Relaxed crystal structures

Sm5Ge3C (P63/mcm), relaxed in r2SCAN:
{"group": "P6_3/mcm", "cell": {"a": 8.685, "c": 6.694}, "sites": [["Sm", "4d", "1/3", "2/3", 0], ["Sm", "6g", 0.2212, 0, 0.25], ["Ge", "6g", 0.5894, 0, 0.25], ["C", "2b", 0, 0, 0]]}

Sm5CuPb3 (P63/mcm), relaxed in r2SCAN:
{"group": "P6_3/mcm", "cell": {"a": 9.373, "c": 6.798}, "sites": [["Sm", "4d", "1/3", "2/3", 0], ["Sm", "6g", 0.2547, 0, 0.25], ["Pb", "6g", 0.6126, 0, 0.25], ["Cu", "2b", 0, 0, 0]]}

Sm3ZrBi5 (P63/mcm), relaxed in r2SCAN:
{"group": "P6_3/mcm", "cell": {"a": 9.63, "c": 6.502}, "sites": [["Bi", "4d", "1/3", "2/3", 0], ["Bi", "6g", 0.2659, 0, 0.25], ["Sm", "6g", 0.6184, 0, 0.25], ["Zr", "2b", 0, 0, 0]]}

Sm5CuBi3 (P63/mcm), relaxed in r2SCAN:
{"group": "P6_3/mcm", "cell": {"a": 9.481, "c": 6.516}, "sites": [["Sm", "4d", "1/3", "2/3", 0], ["Sm", "6g", 0.2548, 0, 0.25], ["Bi", "6g", 0.6158, 0, 0.25], ["Cu", "2b", 0, 0, 0]]}

Sm5ZnBi3 (P63/mcm), relaxed in r2SCAN:
{"group": "P6_3/mcm", "cell": {"a": 9.536, "c": 6.494}, "sites": [["Sm", "4d", "1/3", "2/3", 0], ["Sm", "6g", 0.2598, 0, 0.25], ["Bi", "6g", 0.6173, 0, 0.25], ["Zn", "2b", 0, 0, 0]]}

Sm3Y2CuBi3 (P63/mcm), relaxed in r2SCAN:
{"group": "P6_3/mcm", "cell": {"a": 9.394, "c": 6.548}, "sites": [["Y", "4d", "1/3", "2/3", 0], ["Sm", "6g", 0.2526, 0, 0.25], ["Bi", "6g", 0.6109, 0, 0.25], ["Cu", "2b", 0, 0, 0]]}

Sm5CuBi3 (P63/mcm), relaxed in PBEsol:
{"group": "P6_3/mcm", "cell": {"a": 9.367, "c": 6.397}, "sites": [["Sm", "4d", "1/3", "2/3", 0], ["Sm", "6g", 0.2566, 0, 0.25], ["Bi", "6g", 0.6154, 0, 0.25], ["Cu", "2b", 0, 0, 0]]}

Sm5NiBi3 (P63/mcm), relaxed in PBEsol:
{"group": "P6_3/mcm", "cell": {"a": 9.341, "c": 6.406}, "sites": [["Sm", "4d", "1/3", "2/3", 0], ["Sm", "6g", 0.2446, 0, 0.25], ["Bi", "6g", 0.6087, 0, 0.25], ["Ni", "2b", 0, 0, 0]]}

Sm5MgBi3 (P63/mcm), relaxed in PBEsol:
{"group": "P6_3/mcm", "cell": {"a": 9.478, "c": 6.463}, "sites": [["Sm", "4d", "1/3", "2/3", 0], ["Sm", "6g", 0.2848, 0, 0.25], ["Bi", "6g", 0.6274, 0, 0.25], ["Mg", "2b", 0, 0, 0]]}

Sm5MgBi3 (P63/mcm), relaxed in r2SCAN:
{"group": "P6_3/mcm", "cell": {"a": 9.6, "c": 6.558}, "sites": [["Sm", "4d", "1/3", "2/3", 0], ["Sm", "6g", 0.2837, 0, 0.25], ["Bi", "6g", 0.6273, 0, 0.25], ["Mg", "2b", 0, 0, 0]]}

La2Sm3CuBi3 (P63/mcm), relaxed in r2SCAN:
{"group": "P6_3/mcm", "cell": {"a": 9.634, "c": 6.579}, "sites": [["La", "4d", "1/3", "2/3", 0], ["Sm", "6g", 0.2515, 0, 0.25], ["Bi", "6g", 0.6203, 0, 0.25], ["Cu", "2b", 0, 0, 0]]}

Sm3ZrSb5 (P63/mcm), relaxed in r2SCAN:
{"group": "P6_3/mcm", "cell": {"a": 9.436, "c": 6.316}, "sites": [["Sb", "4d", "1/3", "2/3", 0], ["Sb", "6g", 0.2648, 0, 0.25], ["Sm", "6g", 0.617, 0, 0.25], ["Zr", "2b", 0, 0, 0]]}

Sm5CuBi3 (P-62m), relaxed in r2SCAN:
{"group": "P-62m", "cell": {"a": 9.489, "c": 6.507}, "sites": [["Sm", "3f", 0.2459, 0, 0], ["Sm", "3g", 0.7354, 0, 0.5], ["Sm", "4h", "1/3", "2/3", 0.25], ["Cu", "2e", 0, 0, 0.2936], ["Bi", "3f", 0.6127, 0, 0], ["Bi", "3g", 0.3802, 0, 0.5]]}

Sm5CuBi3 (Pnma), relaxed in r2SCAN:
{"group": "Pnma", "cell": {"a": 8.247, "b": 15.894, "c": 8.151}, "sites": [["Sm", "4c", 0.2128, 0.25, 0.0409], ["Sm", "8d", 0.0323, 0.1049, 0.3127], ["Sm", "8d", 0.8882, 0.1248, 0.8538], ["Cu", "4c", 0.8555, 0.25, 0.1295], ["Bi", "4c", 0.0874, 0.25, 0.6057], ["Bi", "8d", 0.2711, 0.9564, 0.4647]]}
